Relaxed structures from a DFT study of these cases:
- the reaction OH* + EtOH → OEt* + H2O (EtOH = ethanol) on amorphous Al2O3 with 7.2 OH per nm²
- the reaction EtOH → OEt* + H* (by O-H scission; EtOH = ethanol) on amorphous Al2O3 with 7.2 OH per nm²
- ethanol adsorbed on amorphous Al2O3 with 7.2 OH per nm²

They can include metastable forms and reference structures, such as a clean host or a free molecule. Learned potentials proposed many of the starting structures, and made any amorphous part.

A slab (Al36C2H18O61), relaxed in r2SCAN+rVV10 with the first 52 atoms held:
117
Lattice="10.3634 0 0 -0.0736 10.699 0 0 0 30" pbc="T T F"
H 0.559 4.656 6
H 9.607 0.713 6.198
H 5.632 10.403 6.731
O 0.467 5.129 6.828
O 9.748 10.666 6.761
H 9.216 6.821 7.071
O 5.081 10.394 7.52
H 5.85 3.325 7.611
H 1.074 0.032 7.696
O 8.667 6.339 7.703
O 9.895 2.857 7.856
O 7.309 9.059 7.923
O 7.394 1.112 8.008
O 5.21 2.731 8.013
O 2.407 3.369 8.13
Al 9.449 4.684 8.081
Al 1.776 5.05 8.104
O 2.843 6.349 8.106
Al 8.641 10.293 8.097
O 1.708 0.529 8.281
Al 1.059 2.227 8.485
Al 5.694 1.061 8.626
O 7.882 4.029 8.639
O 9.609 8.793 8.656
Al 8.473 2.212 8.85
Al 5.698 9.097 8.78
Al 8.071 7.672 8.858
O 3.776 9.044 9.201
Al 3.864 3.176 9.336
O 0.419 4.942 9.326
O 9.387 0.712 9.424
Al 3.141 7.388 9.432
O 4.031 1.361 9.509
O 6.329 7.542 9.528
Al 2.936 10.63 9.5
O 5.972 10.427 9.972
Al 6.879 4.149 10.114
O 0.801 2.328 10.245
O 5.134 4.168 10.174
Al 10.305 8.272 10.16
O 1.593 7.613 10.329
O 9.011 7.104 10.36
O 7.605 2.534 10.503
O 2.728 4.054 10.619
Al 0.226 0.58 10.739
O 4.096 6.629 10.674
Al 0.954 4.024 10.782
O 1.936 10.629 10.955
O 7.274 5.504 11.122
Al 5.875 6.843 11.183
O 9.971 9.604 11.252
Al 4.009 4.947 11.604
Al 5.886 10.123 11.643
Al 8.893 5.932 11.703
O 10.056 4.542 11.958
Al 8.013 1.817 12.089
Al 1.984 7.27 12.082
O 9.745 1.336 12.204
O 6.368 8.448 12.191
O 4.384 10.531 12.501
O 6.89 0.552 12.576
O 2.475 5.653 12.565
O 5.233 5.971 12.622
O 0.261 7.42 12.662
Al 2.547 10.396 12.69
O 4.517 3.566 12.762
Al 10.089 9.123 12.899
O 2.726 8.535 13.066
O 7.631 3.124 13.18
O 2.299 1.431 13.312
O 8.61 5.921 13.514
O 0.871 10.227 13.537
Al 0.387 1.207 13.707
Al 3.491 2.586 13.817
Al 6.01 3.331 13.782
Al 9.671 4.353 13.816
Al 7.055 8.501 13.871
Al 5.329 0.23 14.048
O 8.806 8.615 13.96
Al 2.263 5.36 14.307
Al 5.125 6.139 14.327
O 0.303 2.906 14.374
O 5.062 1.91 14.494
O 0.544 5.509 14.533
Al 9.95 7.035 14.459
H 1.259 3.252 14.66
O 2.621 3.741 14.777
O 6.486 7.141 14.807
O 6.601 9.983 14.785
O 9.362 0.921 14.89
O 6.041 4.711 14.919
O 3.488 6.57 14.88
Al 2.836 8.336 14.937
O 3.855 10.002 14.907
Al 7.638 5.621 15.097
O 0.972 8.041 15.172
O 8.652 4.128 15.348
Al 8.026 10.652 15.646
Al 9.149 2.497 15.861
O 8.85 6.735 15.942
H 3.843 10.096 15.876
H 0.823 8.361 16.071
H 1.992 1.446 16.273
O 7.582 1.56 16.352
H 8.565 7.577 16.35
O 2.988 8.619 16.695
O 8.482 9.424 16.786
H 7.002 1.758 17.087
H 1.268 3.71 17.081
C 1.99 1.698 17.339
O 10.039 2.404 17.321
H 3.021 7.874 17.295
H 3.003 2.011 17.605
C 0.984 2.802 17.632
H 8.957 9.689 17.576
H 1.742 0.79 17.894
H 1.029 3.055 18.699
